Relaxed surfaces of CsPd5As3 (Cmcm)

Miller indices refer to the conventional cell with roughly a = 4.0 Å, b = 13.7 Å, c = 13.5 Å. A slab's termination, or an adsorbate's site, needn't be the most stable one. Unless it was free, the lattice is the bulk crystal's, which may come from another functional.

A (001) slab (6 As, 2 Cs and 10 Pd atoms), relaxed in RPBE with the first 7 atoms held:
18
Lattice="3.9919 0 0 1.996 6.9574 0 0 0 28.7642" pbc="T T F"
Pd 1.996 1.09 12.242
As 3.992 1.811 13.669
Cs 1.996 4.944 13.669
Pd 1.996 1.09 15.095
Pd 3.992 2.786 16.349
As 3.992 5.294 16.711
Pd 0 0 17.121
Pd 3.992 6.352 8.495
Pd 1.996 4.161 9.525
As 1.996 1.634 9.751
Pd 1.996 6.905 10.431
As 3.992 5.216 10.626
Pd 3.992 2.72 10.959
As 1.996 1.665 17.58
Pd 1.996 4.187 17.915
Pd 3.992 6.193 19.076
As 1.996 5.307 20.21
Cs 3.992 2.208 20.707

A (001) slab with H added as an adsorbate (12 As, 4 Cs, 1 H and 20 Pd atoms), relaxed in RPBE with the first 24 atoms held:
37
Lattice="1.996 6.9574 0 -7.9839 0 0 0 0 28.7642" pbc="T T F"
Cs -3.992 2.208 6.807
Cs 0 2.208 6.807
As -5.988 5.307 7.304
As -1.996 5.307 7.304
Pd -3.992 6.193 8.438
Pd 0 6.193 8.438
Pd -5.988 4.187 9.599
Pd -1.996 4.187 9.599
As -5.988 1.665 9.934
As -1.996 1.665 9.934
Pd -3.992 0 10.393
Pd 0 0 10.393
As -3.992 5.294 10.803
As 0 5.294 10.803
Pd -3.992 2.786 11.165
Pd 0 2.786 11.165
Pd -5.988 1.09 12.419
Pd -1.996 1.09 12.419
As -3.992 1.811 13.845
As 0 1.811 13.845
Cs -5.988 4.944 13.845
Cs -1.996 4.944 13.845
Pd -5.988 1.09 15.272
Pd -1.996 1.09 15.272
Pd -0.029 2.629 16.6
Pd -3.95 2.662 16.623
Pd -2.006 6.778 16.774
As -4.007 5.143 17.043
As 0.018 5.144 16.977
Pd -5.967 6.799 17.435
As -1.983 1.546 17.783
As -5.986 1.551 17.76
Pd -6.006 4.032 17.975
Pd -1.975 4.059 18.132
Pd -0.425 6.331 19.08
Pd -3.497 6.353 19.115
H -1.965 5.417 19.487

A (001) slab (12 As, 4 Cs and 20 Pd atoms), relaxed in RPBE with the first 24 atoms held:
36
Lattice="1.996 6.9574 0 -7.9839 0 0 0 0 28.7642" pbc="T T F"
Cs -3.992 2.208 6.807
Cs 0 2.208 6.807
As -5.988 5.307 7.304
As -1.996 5.307 7.304
Pd -3.992 6.193 8.438
Pd 0 6.193 8.438
Pd -5.988 4.187 9.599
Pd -1.996 4.187 9.599
As -5.988 1.665 9.934
As -1.996 1.665 9.934
Pd -3.992 0 10.393
Pd 0 0 10.393
As -3.992 5.294 10.803
As 0 5.294 10.803
Pd -3.992 2.786 11.165
Pd 0 2.786 11.165
Pd -5.988 1.09 12.419
Pd -1.996 1.09 12.419
As -3.992 1.811 13.845
As 0 1.811 13.845
Cs -5.988 4.944 13.845
Cs -1.996 4.944 13.845
Pd -5.988 1.09 15.272
Pd -1.996 1.09 15.272
Pd -3.992 2.713 16.551
Pd 0 2.712 16.551
As -3.993 5.207 16.884
As 0.001 5.207 16.883
Pd -5.987 6.901 17.095
Pd -1.996 6.899 17.082
As -5.989 1.63 17.761
As -1.997 1.63 17.761
Pd -5.989 4.153 17.984
Pd -1.997 4.154 17.983
Pd -3.981 6.341 19.016
Pd -0.008 6.341 19.015

A (001) slab with O added as an adsorbate (12 As, 4 Cs, 1 O and 20 Pd atoms), relaxed in RPBE with the first 26 atoms held:
37
Lattice="1.996 6.9574 0 -7.9839 0 0 0 0 28.7642" pbc="T T F"
Pd -3.992 6.352 7.245
Pd 0 6.352 7.245
Pd -5.988 4.161 8.275
Pd -1.996 4.161 8.275
As -5.988 1.634 8.501
As -1.996 1.634 8.501
Pd -5.988 6.905 9.181
Pd -1.996 6.905 9.181
As -3.992 5.216 9.376
As 0 5.216 9.376
Pd -3.992 2.72 9.709
Pd 0 2.72 9.709
Pd -5.988 1.09 10.992
Pd -1.996 1.09 10.992
As -3.992 1.811 12.419
As 0 1.811 12.419
Cs -5.988 4.944 12.419
Cs -1.996 4.944 12.419
Pd -5.988 1.09 13.845
Pd -1.996 1.09 13.845
Pd -3.992 2.786 15.099
Pd 0 2.786 15.099
As -3.992 5.294 15.461
As 0 5.294 15.461
Pd -3.992 0 15.871
Pd 0 0 15.871
As -1.992 1.649 16.333
As -5.991 1.677 16.327
Pd -5.984 4.206 16.669
Pd -2.001 4.166 16.671
Pd -0.001 6.034 17.839
Pd -3.986 6.072 17.829
As -2.005 5.246 18.99
As -5.975 5.488 19.132
Cs -3.96 2.116 19.626
Cs -0.005 2.224 19.568
O -5.95 4.113 20.182

A (001) slab with O added as an adsorbate (12 As, 4 Cs, 1 O and 20 Pd atoms), relaxed in RPBE with the first 26 atoms held:
37
Lattice="1.996 6.9574 0 -7.9839 0 0 0 0 28.7642" pbc="T T F"
Pd -3.992 6.352 7.245
Pd 0 6.352 7.245
Pd -5.988 4.161 8.275
Pd -1.996 4.161 8.275
As -5.988 1.634 8.501
As -1.996 1.634 8.501
Pd -5.988 6.905 9.181
Pd -1.996 6.905 9.181
As -3.992 5.216 9.376
As 0 5.216 9.376
Pd -3.992 2.72 9.709
Pd 0 2.72 9.709
Pd -5.988 1.09 10.992
Pd -1.996 1.09 10.992
As -3.992 1.811 12.419
As 0 1.811 12.419
Cs -5.988 4.944 12.419
Cs -1.996 4.944 12.419
Pd -5.988 1.09 13.845
Pd -1.996 1.09 13.845
Pd -3.992 2.786 15.099
Pd 0 2.786 15.099
As -3.992 5.294 15.461
As 0 5.294 15.461
Pd -3.992 0 15.871
Pd 0 0 15.871
As -5.984 1.675 16.314
As -1.988 1.663 16.319
Pd -1.979 4.175 16.497
Pd -6.02 4.192 16.674
Pd -3.931 5.854 17.875
Pd -0.074 6.062 17.894
As -6.024 5.208 18.997
As -2.041 6.176 19.421
Cs -2.836 2.848 19.799
Cs -6.97 1.69 19.964
O -4.319 0.642 20.383
